Relaxed structures: amorphous C67H33 at 2.789 g/cm³

A learned potential made each cell by melting and quenching, and DFT then relaxed it at 0 K.

A cell of the glass, at a fixed density (C86H42), relaxed in r2SCAN+rVV10:
128
Lattice="8.6187 0 0 0 8.6187 0 0 0 8.6187" pbc="T T T"
H 4.615 3.347 0.037
H 5.281 0.994 0.134
C 6.788 6.6 0.09
C 3.822 2.655 0.19
C 8.044 2.662 0.233
H 6.939 0.254 0.298
H 2.894 5.847 0.319
H 1.421 1.623 0.399
C 3.943 5.938 0.539
C 3.347 0.092 0.622
C 4.339 1.26 0.565
C 4.327 7.495 0.554
H 6.06 2.423 0.74
H 0.344 2.988 0.652
H 5.944 4.455 0.829
C 1.379 4.663 0.873
C 0.248 5.448 0.94
C 0.44 7.804 0.916
H 0.244 1.276 0.988
C 7.027 2.743 1.045
C 6.28 6.469 1.514
C 0.211 0.44 1.634
H 2.4 2.297 1.586
C 3.376 2.745 1.56
H 6.762 0.738 1.705
C 5.769 5.001 1.738
C 0.135 6.624 1.742
C 5.192 7.529 1.802
C 4.289 5.151 1.932
H 5.624 8.503 1.861
C 2.711 0.187 2.016
C 4.365 1.733 2.004
C 2.061 4.651 2.096
H 5.259 2.276 2.218
H 2.802 7.745 2.237
C 3.321 3.962 2.298
C 7.564 0.588 2.405
C 7.354 3.124 2.422
H 8.375 3.482 2.358
C 7.439 6.666 2.45
C 1.344 0.555 2.568
H 1.148 2.695 2.657
C 1.184 6.796 2.708
C 6.566 4.348 2.856
C 1.935 5.699 2.949
C 3.596 0.912 3.031
C 4.458 7.282 3.058
C 7.423 7.96 3.206
C 1.309 1.86 3.339
C 7.438 1.85 3.31
C 4.19 5.902 3.293
C 7.449 5.456 3.351
H 5.291 1.621 3.505
H 8.475 5.14 3.487
C 1.23 8.013 3.532
C 3.406 3.369 3.713
H 5.888 4.053 3.652
H 6.462 8.012 3.657
C 2.764 1.966 3.831
H 4.457 3.206 3.913
H 4.944 5.386 3.896
C 6.171 1.502 4.038
C 3.931 8.311 3.986
C 2.882 5.678 4.058
C 0.039 1.898 4.246
C 8.516 8.047 4.242
H 7.072 5.754 4.288
H 5.994 6.793 4.352
H 0.057 4.003 4.529
C 2.426 7.988 4.505
C 2.855 4.335 4.695
H 6.517 2.868 4.931
H 1.807 4.121 4.856
H 8.449 7.198 4.9
C 6.049 0.649 5.044
H 1.27 6.318 5.018
C 8.468 0.66 5.084
C 8.543 3.127 5.146
C 2.312 6.626 5.058
C 2.894 1.614 5.261
H 6.091 4.792 5.294
H 8.165 5.657 5.28
C 5.635 6.983 5.327
C 4.952 8.338 5.309
H 5.112 3.136 5.42
H 3.945 1.615 5.451
H 4.858 6.258 5.496
C 2.276 0.313 5.657
H 2.439 2.414 5.799
C 7.17 3.124 5.756
C 7.191 0.622 5.921
C 3.587 4.458 5.961
C 0.868 0.539 6.134
C 6.676 4.488 6.162
C 7.649 5.623 6.215
C 0.765 3.162 6.349
C 4.637 3.489 6.311
C 6.669 6.77 6.399
C 2.58 6.684 6.557
C 7.029 1.94 6.69
H 4.317 2.584 6.779
C 3.545 5.526 6.789
C 2.988 8.196 6.813
C 4.442 8.521 6.769
C 7.408 8.047 6.876
H 4.492 0.963 6.988
C 0.804 1.792 7.008
H 2.83 3.066 6.992
C 0.343 8.006 6.967
H 6.058 1.919 7.174
C 0.869 4.224 7.204
C 5.558 4.24 7.196
C 0.131 5.558 7.235
C 1.132 6.732 7.218
C 5.755 6.486 7.608
C 8.101 1.833 7.685
C 4.702 5.456 7.748
C 5.206 7.806 7.91
C 1.842 1.574 8.04
C 2.634 2.845 8.002
H 5.996 3.627 7.961
C 2.374 0.11 8.098
H 8.038 0.863 8.113
C 6.705 8.089 8.229
C 1.717 3.987 8.311
C 1.124 7.818 8.277
H 7.386 4.613 8.42
C 7.91 5.555 8.503

A cell of the glass, at a fixed density (C88H44), relaxed in r2SCAN+rVV10:
132
Lattice="8.6877 0 0 0 8.6877 0 0 0 8.6877" pbc="T T T"
C 5.675 1.824 0.014
C 4.73 4.934 0.132
C 3.208 4.554 0.297
H 3.028 3.496 0.449
C 5.99 6.919 0.407
H 1.83 1.662 0.504
C 3.647 0.594 0.551
C 2.107 0.64 0.655
C 7.492 4.953 0.728
C 4.537 1.816 0.832
C 7.112 3.513 0.887
C 0.271 5.209 0.855
C 5.859 8.298 0.94
H 8.132 0.048 0.979
C 8.333 2.604 1.13
C 0.336 6.627 1.171
C 2.927 6.869 1.194
C 6.445 5.881 1.422
C 5.335 4.938 1.497
C 4.528 8.553 1.513
C 3.031 5.372 1.604
C 1.558 7.236 1.743
H 6.617 8.342 1.707
C 1.373 0.017 1.801
C 4.721 2.789 1.801
C 5.966 3.667 1.826
C 8.587 0.301 1.896
H 6.863 1.358 1.912
C 0.832 3.192 1.871
C 0.896 4.506 1.935
H 2.39 1.776 2.029
H 8.317 6.733 1.979
C 7.898 1.578 2.139
C 3.854 7.524 2.142
H 6.794 6.3 2.34
C 4.211 4.945 2.414
C 3.915 3.512 2.571
H 8.185 8.251 2.562
H 1.844 0.285 2.707
C 1.774 2.374 2.652
C 1.957 5.197 2.678
H 7.662 4.021 2.858
H 4.475 0.954 3.119
C 1.902 6.646 3.148
C 6.634 3.907 3.159
H 6.339 8.645 3.185
H 1.26 1.734 3.343
H 5.828 1.982 3.265
H 4.309 5.454 3.343
H 5.632 6.609 3.341
C 2.83 3.088 3.398
C 3.317 7.272 3.442
C 7.838 2.008 3.612
C 6.504 2.613 3.815
C 2.193 4.319 3.817
H 7.874 7.063 3.812
H 0.052 0.169 3.928
H 8.6 2.725 3.898
H 2.308 0.322 3.989
H 3.83 6.574 4.072
C 4.206 0.918 4.18
C 6.658 8.671 4.218
C 7.944 0.769 4.341
C 6.635 4.932 4.313
H 7.688 5.134 4.305
C 6.041 6.302 4.293
C 3.217 8.519 4.286
H 4.402 4.17 4.408
C 1.151 6.822 4.366
C 3.465 2.274 4.525
C 7.111 7.301 4.56
C 1.469 4.472 4.926
H 5.201 6.385 4.942
C 5.438 0.511 5.002
H 1.582 1.542 4.976
C 4.416 3.286 5.028
C 5.848 2.867 5.125
C 0.691 5.671 5.114
C 1.427 7.813 5.316
C 2.328 2.128 5.49
H 8.32 3.422 5.536
H 3.17 5.839 5.463
C 6.414 4.158 5.647
H 5.109 8.387 5.637
C 8.334 0.932 5.73
C 2.895 7.993 5.676
H 0.353 1.718 5.847
C 5.862 1.62 5.899
C 1.76 3.432 5.949
C 7.851 7.227 5.918
C 8.496 5.908 6.084
C 0.322 8.296 6.091
C 3.435 6.587 6.198
C 7.726 3.722 6.382
C 4.125 3.832 6.385
H 5.612 6.93 6.475
C 7.154 1.337 6.574
H 0.939 3.204 6.587
C 5.308 4.737 6.575
C 2.707 1.49 6.735
H 5.131 1.667 6.699
C 2.75 4.151 6.708
C 3.073 0.239 6.794
C 4.845 6.222 6.785
C 7.022 7.635 7.028
H 4.309 3.02 7.104
C 8.283 4.903 7.126
H 0.639 8.414 7.109
H 1.684 6.967 7.295
C 6.837 0.219 7.413
C 7.513 2.57 7.368
C 2.593 6.426 7.439
H 2.819 2.1 7.616
H 4.795 8.432 7.627
C 2.296 4.996 7.818
C 5.827 4.416 7.9
H 0.434 6.751 7.851
H 0.902 2.2 7.989
C 7.14 5.282 8.029
C 3.776 8.479 7.983
C 0.811 4.719 8.163
C 7.114 6.77 8.158
C 6.417 3.043 8.288
H 0.861 3.675 8.348
C 4.745 6.351 8.335
H 8.494 1.009 8.364
C 8.588 2.076 8.361
H 1.732 0.142 8.46
C 3.43 7.07 8.477
H 8.634 8.214 8.481
C 6.208 0.58 8.584
C 8.51 7.175 8.614

A cell of the glass, at a fixed density (C86H42), relaxed in r2SCAN+rVV10:
128
Lattice="8.6187 0 0 0 8.6187 0 0 0 8.6187" pbc="T T T"
H 7.675 0.467 0.246
C 4.607 1.933 0.223
H 1.063 0.239 0.299
C 5.308 4.258 0.53
C 1.574 6.815 0.487
C 4.969 0.542 0.587
C 7.057 2.498 0.594
C 3.798 4.379 0.628
H 3.584 5.417 0.602
H 3.098 8.447 0.603
C 0.11 6.539 0.815
C 5.579 2.861 0.944
C 7.325 1.1 1.035
C 0.947 3.115 1.031
H 1.26 2.069 1.119
H 7.915 4.339 1.051
H 6.976 5.395 1.065
H 0.061 5.518 1.149
C 5.445 6.679 1.181
H 3.02 2.626 1.289
C 8.072 3.33 1.349
C 5.974 5.291 1.405
C 3.813 8.591 1.378
C 6.149 0.421 1.621
H 1.465 4.938 1.721
C 2.576 6.606 1.744
H 8.114 1.147 1.777
C 3.176 3.575 1.768
H 2.755 5.578 1.814
H 8.53 8.337 1.8
C 4.084 7.185 1.892
C 1.742 3.948 1.991
C 8.155 7.354 1.955
C 6.535 7.582 1.974
C 3.043 0.586 2.449
C 5.385 2.636 2.468
H 1.073 0.142 2.634
H 1.149 1.918 2.64
C 5.766 1.246 2.77
C 7.782 3.211 2.843
C 6.006 4.907 2.84
C 3.93 2.946 2.951
C 1.842 6.903 3.025
H 7.946 2.184 3.145
H 4.973 5.015 3.061
C 1.978 8.396 3.12
C 6.363 3.53 3.193
C 0.307 6.745 3.211
C 3.115 1.734 3.333
C 4.613 7.01 3.255
C 1.458 3.769 3.421
C 8.24 5.489 3.379
C 6.12 7.193 3.384
C 1.651 2.275 3.516
C 0.039 4.11 3.708
C 6.814 5.824 3.719
C 5.995 0.948 4.046
C 3.775 3.893 4.052
H 0.029 1.152 4.242
C 2.524 6.135 4.159
C 3.949 6.375 4.183
C 2.443 4.556 4.267
H 4 0.112 4.541
C 1.034 1.43 4.539
C 6.126 8.219 4.457
H 7.994 8.219 4.477
C 1.906 0.267 4.556
C 0.065 7.393 4.65
C 3.261 0.878 4.678
C 6.043 3.447 4.749
C 4.802 4.244 4.81
C 5.967 1.957 5.12
H 8.158 2.595 5.055
C 8.416 3.633 5.149
C 4.615 5.645 5.265
C 6.956 5.66 5.282
H 3.5 2.694 5.402
C 1.292 7.854 5.422
H 1.043 1.81 5.52
C 2.073 6.635 5.506
H 6.926 1.794 5.592
C 7.112 4.181 5.64
C 2.151 4.22 5.702
C 8.068 6.515 5.668
C 5.801 7.807 5.712
H 8.048 0.696 5.793
C 3.552 1.723 5.843
H 1.418 5.888 5.915
C 5.782 6.321 5.92
C 1.012 3.617 5.996
C 5.018 1.533 6.203
H 3.999 3.708 6.345
H 3.692 7.717 6.277
C 3.113 6.839 6.509
C 3.916 5.639 6.589
C 5.371 0.14 6.71
C 3.216 4.333 6.748
C 8.347 0.591 6.813
C 8.423 6.889 6.9
C 0.707 8.064 6.883
H 5.193 2.216 6.994
H 2.252 0.768 7.111
C 2.609 1.757 7.062
C 1.226 2.699 7.145
H 5.149 3.792 7.164
C 7.103 4.003 7.185
H 7.43 0.265 7.275
H 6.619 1.95 7.302
C 5.267 5.855 7.288
H 2.645 6.988 7.433
C 0.046 1.872 7.495
H 7.954 4.605 7.486
C 7.343 2.605 7.726
C 5.757 4.484 7.712
C 5.231 8.338 7.991
C 3.024 3.742 8.145
H 1.033 4.578 8.119
H 2.471 8.443 8.071
C 3.486 2.302 8.151
H 7.129 5.912 8.19
C 7.841 6.693 8.208
C 1.49 3.614 8.324
C 5.084 6.917 8.346
C 1.488 8.092 8.272
H 1.844 6.01 8.424
H 3.995 6.911 8.429
H 7.24 7.583 8.371
H 0.333 1.532 8.467

A cell of the glass, at a fixed density (C86H42), relaxed in r2SCAN+rVV10:
128
Lattice="8.6187 0 0 0 8.6187 0 0 0 8.6187" pbc="T T T"
H 3.88 1.067 0.024
C 2.495 5.622 0.047
H 4.954 2.238 0.17
C 2.466 4.138 0.209
C 4.936 3.287 0.341
C 7.316 1.152 0.401
C 0.038 5.96 0.427
C 1.515 1.611 0.62
C 6.317 0.071 0.805
C 0.489 2.674 0.906
C 5.318 5.875 0.885
H 8.393 6.925 0.865
C 3.213 7.923 0.857
C 3.745 0.661 1.014
C 3.659 3.676 0.997
C 6.253 3.683 1.009
H 2.135 7.89 0.988
H 2.655 5.966 1.068
C 1.335 3.9 1.353
H 4.779 6.653 1.361
C 7.913 1.936 1.523
C 0.408 5.049 1.549
C 2.638 1.433 1.613
H 3.873 4.55 1.596
C 5.127 0.593 1.684
H 3.555 7.307 1.667
C 5.981 4.939 1.784
C 6.99 7.897 1.81
C 3.171 2.712 2.006
C 6.732 2.707 2.019
H 8.158 4.624 2.005
H 6.935 5.396 2
H 6.697 6.896 1.972
H 0.871 5.686 2.331
H 5.001 8.43 2.432
H 2.297 0.972 2.533
C 5.589 1.826 2.542
C 8.363 1.075 2.588
C 7.868 8.404 2.646
C 2.09 3.49 2.667
H 1.644 8.219 2.765
C 4.287 2.513 2.915
H 7.089 3.253 2.878
C 5.472 4.832 3.212
C 2.997 5.822 3.284
H 0.158 3.543 3.369
C 1.74 6.248 3.471
H 3.491 0.167 3.579
C 0.361 1.578 3.645
H 3.862 1.808 3.627
C 0.991 2.889 3.595
C 2.98 4.391 3.622
C 3.983 6.704 3.65
C 8.452 7.518 3.557
C 1.32 7.598 3.58
C 4.367 3.803 3.669
H 6.356 4.529 3.737
H 8.293 4.781 3.692
C 5.272 6.229 3.743
C 6.026 1.433 3.938
H 6.949 0.923 4.007
H 5.326 0.668 4.219
C 7.696 6.603 4.176
C 3.555 7.978 4.314
C 6.276 6.864 4.448
H 6.742 3.3 4.478
C 8.438 5.39 4.577
C 1.277 5.613 4.692
C 6.032 2.602 4.886
C 2.149 4.376 4.938
C 2.079 7.968 4.895
H 8.126 0.17 4.985
C 0.141 1.035 5.02
C 1.392 3.142 4.987
C 4.684 3.254 5.021
C 4.558 8.346 5.27
C 1.543 0.65 5.535
C 2.258 1.996 5.512
H 5.914 5.151 5.479
C 3.754 2.202 5.639
H 3.967 6.062 5.636
H 8.245 7.379 5.646
H 4.718 4.089 5.674
C 8.025 4.625 5.712
C 5.701 7.523 5.72
C 1.906 6.693 5.804
C 0.216 3.353 5.94
C 4.437 0.931 6.038
C 8.096 2.037 6.037
C 6.665 4.78 6.137
C 6.576 2.301 6.239
C 2.696 4.585 6.262
H 5.375 6.662 6.303
C 3.157 5.925 6.352
H 1.426 0.41 6.577
C 8.258 7.024 6.648
H 3.774 0.54 6.799
C 5.728 1.151 6.777
C 2.85 2.394 6.823
C 7.662 5.651 6.782
C 6.314 8.407 6.81
H 8.447 1.625 6.966
C 1.031 6.758 6.98
C 6.357 3.679 7.087
H 4.214 3.828 7.075
C 0.782 3.665 7.272
H 0.713 4.761 7.322
C 2.274 3.64 7.363
H 2.902 8.053 7.428
C 7.604 8.062 7.438
H 2.963 1.564 7.483
C 5.037 4.035 7.708
H 5.412 1.386 7.769
C 3.587 6.144 7.772
H 4.547 7.993 7.893
H 1.612 8.438 8.043
C 4.905 5.5 8.117
C 3.595 7.564 8.1
C 7.454 5.461 8.228
C 1.223 6.18 8.178
C 6.335 7.743 8.183
C 8.296 0.389 8.269
C 8.542 3.298 8.347
H 6.841 1.863 8.381
C 7.216 3.951 8.397
C 6.168 6.292 8.396
H 2.054 2.076 8.458
C 0.954 0.461 8.562

A cell of the glass, at a fixed density (C88H44), relaxed in r2SCAN+rVV10:
132
Lattice="8.6877 0 0 0 8.6877 0 0 0 8.6877" pbc="T T T"
C 3.376 6.609 0.015
C 2.644 4.344 0.127
C 2.082 5.806 0.134
C 5.135 3.87 0.25
H 0.132 4.304 0.216
C 5.69 0.157 0.292
C 4.142 0.308 0.264
H 7.047 1.918 0.432
H 0.002 2.302 0.507
C 6.047 1.586 0.591
H 8.095 0.895 0.659
C 8.34 8.562 0.78
C 0.976 2.524 0.924
C 1.22 8.607 0.859
H 2.862 4.164 1.176
C 8.548 4.544 1.244
C 5.561 6.707 1.182
C 7.111 4.524 1.255
C 0.019 6.014 1.284
C 1.612 1.254 1.398
C 1.447 6.215 1.442
C 4.077 6.49 1.429
H 3.885 2.395 1.562
C 5.983 8.113 1.55
C 3.789 0.228 1.79
C 4.961 4.071 1.783
C 1.811 7.561 1.8
C 6.539 5.827 1.867
H 7.853 2.078 1.957
C 0.714 3.563 1.972
C 7.455 8.09 1.975
C 5.766 1.69 2.059
C 4.016 5.195 2.123
C 3.288 7.58 2.119
C 2.716 1.163 2.172
H 1.642 4.028 2.227
C 4.665 2.718 2.259
H 1.765 5.617 2.287
C 7.731 6.606 2.263
C 5.128 0.348 2.438
C 6.269 4.518 2.426
C 7.15 1.762 2.695
H 1.36 7.694 2.748
H 0.321 3.138 2.875
H 0.925 0.439 3.108
C 7.548 0.355 3.203
H 3.377 7.558 3.174
C 3.578 5.125 3.361
C 2.828 1.711 3.498
C 3.989 2.654 3.545
H 2.234 3.785 3.53
H 5.116 6.92 3.518
C 7.1 4.112 3.569
H 1.889 2.214 3.691
C 7.972 6.39 3.714
C 0.195 0.111 3.825
C 7.158 2.685 3.832
C 5.248 0.167 3.879
C 3.25 3.839 3.888
C 8.013 4.944 4.114
H 7.065 6.793 4.173
C 0.3 7.329 4.176
C 6.562 0.127 4.269
H 5.634 5.561 4.321
H 3.007 6.975 4.341
H 4.67 2.425 4.354
H 6.31 2.38 4.413
H 8.006 2.484 4.441
C 4.989 6.395 4.445
C 3.546 6.065 4.474
H 0.889 3.601 4.585
C 3.001 0.828 4.654
C 4.297 0.238 4.853
H 0.563 1.865 4.996
H 5.603 4.362 5.038
C 1.206 6.876 5.021
C 0.534 0.788 5.089
C 0.401 4.452 5.075
C 1.429 5.498 5.232
C 3.079 3.852 5.342
H 5.291 7.012 5.257
C 2.728 5.241 5.448
C 1.895 0.399 5.519
C 6.899 0.068 5.597
H 4.075 3.641 5.707
C 2.731 1.506 6.03
H 5.996 2.168 6.029
C 6.007 4.325 6.029
H 7.699 5.645 5.954
C 1.962 7.695 5.972
C 8.229 0.401 6.128
C 2.264 2.872 6.065
H 2.982 7.386 6.123
C 4.657 0.152 6.207
C 6.607 3.035 6.198
H 6.224 6.399 6.163
H 4.521 2.12 6.367
H 8.172 7.078 6.394
C 7.843 2.805 6.543
C 0.14 3.881 6.506
C 6.77 5.536 6.457
C 5.953 8.463 6.568
H 5.142 4.335 6.652
C 3.947 1.304 6.808
H 4.215 6.183 6.774
C 1.395 3.298 7.04
H 1.024 5.542 7.023
C 8.526 7.916 6.962
C 8.148 1.511 7.092
H 8.461 4.631 7.162
H 3.892 3.912 7.255
C 1.221 7.57 7.256
H 5.658 2.519 7.548
H 0.392 1.533 7.621
H 1.883 0.802 7.763
H 7.363 1.248 7.758
C 4.379 5.962 7.822
C 0.993 6.21 7.841
C 6.288 7.979 7.942
C 6.887 5.613 7.967
C 4.027 4.494 8.144
C 3.959 1.604 8.25
H 7.093 3.511 8.182
C 1.885 8.497 8.179
C 5.745 6.54 8.332
C 7.819 7.788 8.258
C 1.726 3.198 8.442
C 3.242 8.019 8.393
H 3.013 2.142 8.478
C 5.166 2.436 8.499
C 8.237 6.336 8.52
C 6.556 4.306 8.649

A cell of the glass, at a fixed density (C86H42), relaxed in r2SCAN+rVV10:
128
Lattice="8.6187 0 0 0 8.6187 0 0 0 8.6187" pbc="T T T"
H 1.531 7.366 0.003
C 1.848 0.738 0.06
H 3.764 2.678 0.133
C 1.385 5.007 0.06
C 7.321 5.642 0.109
H 2.043 2.604 0.179
C 3.93 5.4 0.17
C 8.199 1.447 0.357
H 8.318 2.527 0.424
C 2.882 3.229 0.384
C 3.336 6.678 0.59
H 0.045 7.782 0.584
C 6.267 6.543 0.72
C 4.495 0.537 0.904
C 5.683 3.616 0.95
H 4.087 7.371 0.88
C 5.964 0.496 1.123
C 0.708 4.603 1.136
C 4.763 4.801 1.245
H 5.177 2.718 1.311
C 2.147 0.767 1.43
C 7.908 4.911 1.385
C 6.713 7.785 1.402
H 2.735 6.539 1.489
C 8.161 7.982 1.514
C 3.511 0.712 1.802
C 8.396 0.865 1.762
H 7.447 2.846 1.831
C 2.788 3.489 1.842
C 6.886 3.749 1.8
C 5.555 5.891 1.844
C 1.424 3.952 2.229
H 4.841 6.617 2.202
H 1.064 6.728 2.161
C 1.131 0.854 2.294
C 3.845 4.431 2.293
H 2.938 2.57 2.353
H 6.478 7.607 2.428
C 6.114 1.033 2.462
H 0.823 3.072 2.476
H 3.401 5.351 2.641
C 0.098 7.043 2.553
C 7.93 5.714 2.734
C 7.375 1.324 2.755
C 6.432 5.53 3.086
H 5.136 7.999 3.117
C 3.712 0.809 3.239
C 6.191 3.97 3.183
H 1.957 5.768 3.23
H 2.618 7.656 3.347
C 5.135 0.421 3.403
C 4.668 3.909 3.352
C 1.528 4.811 3.485
H 3.652 1.844 3.556
C 1.182 0.459 3.714
H 4.042 6.652 3.697
C 0.257 7.821 3.831
C 0.075 5.029 3.894
H 7.873 8.222 3.945
H 0.946 2.537 3.955
H 8.291 4.036 4.033
C 2.639 8.572 3.952
C 7.692 1.861 4.058
H 6.413 7.317 4.064
H 2.124 3.035 4.221
C 6.694 3.103 4.296
C 6.068 6.316 4.283
C 0.501 1.701 4.442
C 3.949 3.741 4.484
C 2.387 4.03 4.512
C 4.588 6.44 4.605
C 5.55 0.63 4.785
C 6.574 1.609 4.936
H 4.218 5.494 4.926
H 2.353 6.146 4.891
H 2.795 1.803 4.965
H 4.699 1.172 5.162
C 8.417 5.759 5.228
C 0.521 7.139 5.163
C 2.856 8.09 5.383
C 6.882 5.969 5.499
H 7.796 0.084 5.567
C 4.625 3.252 5.622
C 6.081 3.519 5.646
C 1.963 6.895 5.553
C 4.254 7.467 5.664
C 0.559 1.959 5.927
C 5.547 8.211 5.852
C 2.789 1.829 6.037
C 1.834 4.159 5.952
C 8.546 8.165 6.126
C 6.715 2.285 6.265
C 0.455 4.858 6.339
C 6.301 4.86 6.304
C 2.365 0.456 6.432
C 4.084 2.283 6.446
C 1.717 2.746 6.402
C 8.03 2.663 6.422
C 6.481 7.155 6.426
H 3.759 4.949 6.458
H 5.302 5.206 6.51
C 0.815 0.632 6.644
H 4.105 6.917 6.585
H 5.509 0.262 6.673
C 2.768 4.939 6.855
C 2.102 6.341 6.968
C 8.221 3.874 7.131
H 5.815 6.707 7.134
C 7.747 7.429 7.091
C 4.734 1.613 7.428
H 1.62 2.75 7.458
C 0.846 5.766 7.528
C 6.949 4.522 7.642
C 6.071 2.078 7.694
H 5.02 3.806 7.684
C 2.816 0.083 7.797
H 4.793 8.147 7.845
H 6.919 0.205 7.923
H 4.546 5.601 7.924
C 8.243 6.482 7.897
H 0.244 3.636 7.973
C 4.213 0.411 8.104
C 0.672 0.909 8.111
C 5.945 3.509 8.15
C 2.482 7.261 8.126
C 2.767 4.546 8.321
C 6.785 1.091 8.563
H 5.538 6.833 8.614
